Relaxed crystal structures

Rb2P2S6 (Immm), relaxed in HSE06:
{"group": "Immm", "cell": {"a": 8.908, "b": 7.131, "c": 9.436}, "sites": [["Rb", "4f", 0.2451, 0.5, 0], ["P", "4i", 0, 0, 0.1563], ["S", "4e", 0.1737, 0, 0], ["S", "8l", 0, 0.2367, 0.2639]]}

RbPH2 (P21/m), relaxed in HSE06:
{"group": "P2_1/m", "cell": {"a": 5.661, "b": 4.558, "c": 7.353, "beta": 95.97}, "sites": [["Rb", "2e", 0.2411, 0.25, 0.2659], ["P", "2e", 0.2509, 0.25, 0.7435], ["H", "4f", 0.3011, 0.0235, 0.8758]]}

RbInP2Se6 (P312), relaxed in HSE06:
{"group": "P312", "cell": {"a": 6.641, "c": 8.649}, "sites": [["Rb", "1f", "2/3", "1/3", 0.5], ["In", "1c", "1/3", "2/3", 0], ["P", "2g", 0, 0, 0.1303], ["Se", "6l", 0.2954, -0.0362, 0.2035]]}

CsRbP2H4 (Pm), relaxed in HSE06:
{"group": "Pm", "cell": {"a": 5.834, "b": 4.68, "c": 7.522, "beta": 96.44}, "sites": [["Rb", "1a", 0.241, 0, 0.272], ["Cs", "1b", 0.7646, 0.5, 0.7426], ["P", "1a", 0.2515, 0, 0.7538], ["P", "1b", 0.7464, 0.5, 0.262], ["H", "2c", 0.3149, 0.2205, 0.8808], ["H", "2c", 0.6993, 0.2793, 0.1323]]}

CsRbP2S6 (Imm2), relaxed in HSE06:
{"group": "Imm2", "cell": {"a": 7.255, "b": 9.566, "c": 9.138}, "sites": [["Rb", "2b", 0, 0.5, 0.743], ["Cs", "2b", 0, 0.5, 0.2538], ["P", "4d", 0, 0.1546, -0.0093], ["S", "2a", 0, 0, 0.16], ["S", "2a", 0, 0, 0.8217], ["S", "8e", 0.2326, 0.2608, -0.0095]]}

RbInP2S6 (P312), relaxed in HSE06:
{"group": "P312", "cell": {"a": 6.287, "c": 8.343}, "sites": [["Rb", "1f", "2/3", "1/3", 0.5], ["In", "1c", "1/3", "2/3", 0], ["P", "2g", 0, 0, 0.1336], ["S", "6l", 0.2903, -0.0343, 0.2017]]}
